Relaxed structures from a DFT study of BH3 adsorbed on Ru(0001)

They can include metastable forms and reference structures, such as a clean host or a free molecule. Learned potentials proposed many of the starting structures, and made any amorphous part.

A slab (BH3Ru64), relaxed in rev-vdW-DF2 with the first 32 atoms held:
68
Lattice="10.8425 0 0 -5.4212 9.3898 0 0 0 22.5" pbc="T T F"
Ru 0 1.565 6
Ru 2.711 1.565 6
Ru 5.421 1.565 6
Ru 8.132 1.565 6
Ru -1.355 3.912 6
Ru 1.355 3.912 6
Ru 4.066 3.912 6
Ru 6.777 3.912 6
Ru -2.711 6.26 6
Ru 0 6.26 6
Ru 2.711 6.26 6
Ru 5.421 6.26 6
Ru -4.066 8.607 6
Ru -1.355 8.607 6
Ru 1.355 8.607 6
Ru 4.066 8.607 6
Ru 1.355 0.783 8.138
Ru 4.066 0.783 8.138
Ru 6.777 0.783 8.138
Ru 9.487 0.783 8.138
Ru 0 3.13 8.138
Ru 2.711 3.13 8.138
Ru 5.421 3.13 8.138
Ru 8.132 3.13 8.138
Ru -1.355 5.477 8.138
Ru 1.355 5.477 8.138
Ru 4.066 5.477 8.138
Ru 6.777 5.477 8.138
Ru -2.711 7.825 8.138
Ru 0 7.825 8.138
Ru 2.711 7.825 8.138
Ru 5.421 7.825 8.138
Ru -1.348 3.908 10.235
Ru 0.005 1.561 10.274
Ru 2.718 1.561 10.267
Ru 5.429 1.561 10.266
Ru 8.14 1.56 10.271
Ru 1.361 3.91 10.274
Ru 4.073 3.905 10.277
Ru 6.784 3.909 10.273
Ru -2.704 6.256 10.273
Ru 0.009 6.255 10.271
Ru 2.718 6.255 10.274
Ru 5.429 6.256 10.274
Ru -4.056 8.604 10.277
Ru -1.348 8.602 10.266
Ru 1.359 8.605 10.277
Ru 4.073 8.604 10.274
Ru 9.49 0.733 12.326
Ru 1.361 0.771 12.331
Ru 4.07 0.78 12.332
Ru 6.775 0.771 12.332
Ru 2.724 3.13 12.331
Ru 5.415 3.129 12.331
Ru 1.4 5.5 12.326
Ru 4.069 5.465 12.329
Ru 6.743 5.497 12.325
Ru -2.713 7.831 12.331
Ru 0.009 7.832 12.332
Ru 2.707 7.827 12.33
Ru 5.433 7.828 12.329
Ru 0.059 3.095 12.383
Ru 8.074 3.091 12.386
Ru -1.35 5.547 12.386
B -1.355 3.912 13.783
H -0.274 3.28 14.189
H 8.407 3.29 14.196
H -1.35 5.158 14.196

A slab (BH3Ru64), relaxed in rev-vdW-DF2 with the first 32 atoms held:
68
Lattice="10.8425 0 0 -5.4212 9.3898 0 0 0 22.5" pbc="T T F"
Ru 0 1.565 6
Ru 2.711 1.565 6
Ru 5.421 1.565 6
Ru 8.132 1.565 6
Ru -1.355 3.912 6
Ru 1.355 3.912 6
Ru 4.066 3.912 6
Ru 6.777 3.912 6
Ru -2.711 6.26 6
Ru 0 6.26 6
Ru 2.711 6.26 6
Ru 5.421 6.26 6
Ru -4.066 8.607 6
Ru -1.355 8.607 6
Ru 1.355 8.607 6
Ru 4.066 8.607 6
Ru 1.355 0.783 8.138
Ru 4.066 0.783 8.138
Ru 6.777 0.783 8.138
Ru 9.487 0.783 8.138
Ru 0 3.13 8.138
Ru 2.711 3.13 8.138
Ru 5.421 3.13 8.138
Ru 8.132 3.13 8.138
Ru -1.355 5.477 8.138
Ru 1.355 5.477 8.138
Ru 4.066 5.477 8.138
Ru 6.777 5.477 8.138
Ru -2.711 7.825 8.138
Ru 0 7.825 8.138
Ru 2.711 7.825 8.138
Ru 5.421 7.825 8.138
Ru -0.001 1.562 10.27
Ru 2.725 1.562 10.271
Ru 5.423 1.558 10.268
Ru 8.144 1.558 10.267
Ru -1.341 3.913 10.258
Ru 1.362 3.903 10.276
Ru 4.064 3.914 10.258
Ru 6.783 3.914 10.268
Ru -2.706 6.249 10.269
Ru 5.431 6.249 10.271
Ru 0.002 6.258 10.277
Ru 2.722 6.259 10.276
Ru -4.059 8.603 10.266
Ru -1.343 8.608 10.269
Ru 1.362 8.595 10.258
Ru 4.068 8.61 10.27
Ru 1.357 0.784 12.328
Ru 4.03 0.757 12.332
Ru 9.528 0.759 12.331
Ru 0.013 3.127 12.326
Ru 2.702 3.128 12.326
Ru -1.349 5.488 12.327
Ru 1.358 5.476 12.332
Ru 4.064 5.486 12.326
Ru 6.78 5.522 12.332
Ru -2.708 7.823 12.329
Ru -0.006 7.815 12.327
Ru 2.72 7.815 12.326
Ru 5.421 7.823 12.328
Ru 6.78 0.762 12.391
Ru 5.407 3.137 12.389
Ru 8.151 3.139 12.391
B 6.781 2.345 13.881
H 6.784 1.101 14.246
H 5.699 2.965 14.242
H 7.856 2.972 14.247
